Relaxed surfaces of LiTiS2 (R-3m)

Miller indices refer to the conventional cell with roughly a = 3.5 Å, c = 18.1 Å. A slab's termination, or an adsorbate's site, needn't be the most stable one. Unless it was free, the lattice is the bulk crystal's, which may come from another functional.

A (10-14) slab (10 Li, 20 S and 10 Ti atoms), relaxed in r2SCAN:
40
Lattice="3.5165 0 0 0 14.6032 0 0 0 24.9217" pbc="T T F"
S 1.758 1.964 7.227
S 1.758 9.266 7.227
Li 0 0.088 7.445
S 1.758 5.313 7.363
Li 0 7.39 7.445
S 1.758 12.615 7.363
Ti 0 3.611 7.67
Ti 0 10.913 7.67
Li 1.758 1.647 9.791
Li 1.758 8.948 9.791
Ti 1.758 5.336 9.869
Ti 1.758 12.637 9.869
S 0 3.57 9.983
S 0 7.094 9.962
S 0 10.871 9.983
S 0 14.396 9.962
S 1.758 5.304 12.403
S 1.758 12.606 12.403
S 1.758 1.47 12.519
Li 0 3.387 12.461
Ti 0 7.038 12.461
S 1.758 8.772 12.519
Li 0 10.689 12.461
Ti 0 14.34 12.461
S 0 3.205 14.938
S 0 10.506 14.938
S 0 6.981 14.96
S 0 14.283 14.96
Ti 1.758 1.439 15.052
Li 1.758 5.127 15.131
Ti 1.758 8.74 15.052
Li 1.758 12.429 15.131
Ti 0 3.163 17.252
Ti 0 10.465 17.252
Li 0 6.686 17.477
Li 0 13.988 17.477
S 1.758 1.461 17.559
S 1.758 8.763 17.559
S 1.758 4.81 17.695
S 1.758 12.111 17.695

A (10-17) slab (24 Li, 48 S and 24 Ti atoms), relaxed in r2SCAN:
96
Lattice="7.033 0 0 0 18.6889 0 0 0 26.5662" pbc="T T F"
Li 5.278 4.227 7.714
Li 3.516 13.571 7.712
S 3.523 2.695 7.86
S 7.031 2.694 7.868
S 1.762 12.04 7.868
S 5.271 12.039 7.86
Ti 1.762 1.196 8.628
Ti 7.032 10.541 8.628
Ti 5.276 1.163 8.663
S 1.758 8.831 8.667
S 5.266 8.824 8.654
Ti 3.516 10.508 8.663
S 0.002 18.175 8.667
S 3.526 18.167 8.654
Li 3.519 7.152 9.398
Li 7.027 7.156 9.438
Li 1.764 16.498 9.437
Li 5.271 16.496 9.399
S 5.287 5.207 9.849
S 1.771 5.261 9.775
S 3.506 14.552 9.848
S 7.021 14.607 9.775
Ti 0.144 3.534 10.246
Ti 3.41 3.518 10.242
Ti 1.617 12.881 10.248
Ti 5.383 12.863 10.24
S 5.283 1.86 10.835
S 3.51 11.206 10.835
S 1.771 1.793 10.878
S 7.022 11.139 10.878
Li 1.749 9.286 11.233
Li 5.273 9.274 11.225
Li 0.01 18.629 11.232
Li 3.519 18.614 11.225
S 0 7.538 11.904
S 3.502 7.56 11.864
S 1.76 16.88 11.905
S 5.289 16.905 11.864
Ti 1.764 5.776 12.21
Ti 7.026 15.121 12.21
Ti 5.248 5.885 12.3
Ti 3.546 15.227 12.3
S 3.521 4.142 12.671
S 7.027 4.145 12.654
S 1.765 13.49 12.655
S 5.272 13.486 12.671
Li 1.732 2.314 13.284
Li 5.287 2.318 13.282
Li 0.027 11.662 13.282
Li 3.504 11.658 13.284
S 3.52 0.49 13.895
S 7.026 0.486 13.911
S 1.765 9.831 13.912
S 5.27 9.834 13.896
Ti 3.543 8.091 14.267
Ti 5.246 17.438 14.267
Ti 7.027 8.2 14.357
Ti 1.765 17.544 14.356
S 1.758 6.438 14.662
S 5.29 6.416 14.703
S 3.502 15.76 14.702
S 7.031 15.785 14.661
Li 0.01 4.69 15.333
Li 3.518 4.702 15.341
Li 1.748 14.036 15.335
Li 5.272 14.051 15.341
S 1.769 2.837 15.689
S 5.281 2.77 15.732
S 3.509 12.116 15.731
S 7.02 12.183 15.689
Ti 0.142 1.095 16.318
Ti 3.408 1.113 16.326
Ti 1.614 10.442 16.32
Ti 5.382 10.458 16.325
S 3.504 8.769 16.717
S 5.286 18.113 16.718
S 7.021 8.715 16.792
S 1.77 18.058 16.792
Li 1.764 6.82 17.129
Li 7.027 16.167 17.129
Li 5.272 6.824 17.168
Li 3.52 16.169 17.167
Ti 1.759 3.435 17.938
Ti 5.275 3.468 17.903
S 0 5.146 17.9
S 3.525 5.152 17.912
Ti 3.516 12.813 17.903
Ti 7.029 12.78 17.939
S 1.756 14.49 17.899
S 5.265 14.498 17.912
S 3.521 1.937 18.706
S 7.029 1.936 18.698
S 1.76 11.283 18.699
S 5.268 11.281 18.706
Li 5.276 0.405 18.854
Li 3.513 9.749 18.852

A (0001) slab (4 Li, 8 S and 4 Ti atoms), relaxed in r2SCAN:
16
Lattice="3.5165 0 0 0 6.0907 0 0 0 26.8369" pbc="T T F"
Li 0 2.014 7.948
S 0 4.083 8.926
S 1.758 0.99 8.975
Ti 1.758 3.124 10.379
Ti 0 6.006 10.391
S 0 2.03 11.776
S 1.758 5.081 11.849
Li 1.758 1.012 13.421
Li 0 4.05 13.411
S 1.758 3.045 14.989
S 0 0.003 15.059
Ti 0 2.115 16.446
Ti 1.758 5.001 16.457
S 1.758 1.042 17.863
S 0 4.039 17.91
Li 0 0.017 18.888

A (10-11) slab (16 Li, 32 S and 16 Ti atoms), relaxed in r2SCAN:
64
Lattice="7.033 0 0 0 12.3055 0 0 0 26.7145" pbc="T T F"
Li 3.522 0.413 7.655
Li 5.268 6.565 7.655
S 1.765 1.916 8.008
S 5.26 1.947 7.99
S 3.53 8.099 7.99
S 7.025 8.069 8.01
Ti 0.007 3.162 9.068
Ti 3.496 3.195 9.105
Ti 1.751 9.316 9.07
Ti 5.294 9.347 9.105
S 3.513 11.053 9.45
S 1.741 4.849 9.523
S 5.277 4.899 9.451
S 0.016 11.002 9.521
Li 1.711 0.477 10.209
Li 5.337 0.489 10.171
Li 0.047 6.63 10.211
Li 3.453 6.643 10.167
S 0.003 2.191 11.169
S 3.524 2.179 11.182
S 1.754 8.342 11.17
S 5.265 8.332 11.182
Ti 5.274 3.848 11.747
Ti 3.514 10.001 11.745
Ti 1.78 3.854 11.824
Ti 7.011 10.006 11.818
S 0 5.367 12.617
S 3.526 5.394 12.589
S 1.756 11.518 12.617
S 5.264 11.544 12.589
Li 7.022 1.002 13.35
Li 3.509 1.003 13.361
Li 1.766 7.16 13.353
Li 5.285 7.161 13.365
S 1.749 2.769 14.125
S 5.275 2.795 14.097
S 0.011 8.924 14.126
S 3.519 8.95 14.098
Ti 3.495 4.308 14.89
Ti 5.297 10.462 14.896
Ti 0.001 4.314 14.968
Ti 1.761 10.467 14.97
S 1.751 5.983 15.532
S 5.272 5.971 15.545
S 0.01 12.136 15.532
S 3.521 12.126 15.545
Li 1.822 1.52 16.548
Li 5.228 1.533 16.503
Li 3.564 7.685 16.505
Li 6.97 7.673 16.543
S 3.533 3.314 17.192
S 5.259 9.466 17.194
S 7.031 3.264 17.263
S 1.761 9.415 17.265
Ti 1.779 4.967 17.609
Ti 5.268 5 17.646
Ti 7.013 11.121 17.609
Ti 3.524 11.152 17.645
S 1.744 0.063 18.724
S 5.283 0.094 18.705
S 0.015 6.215 18.725
S 3.51 6.246 18.706
Li 0.006 1.597 19.06
Li 1.752 7.75 19.06
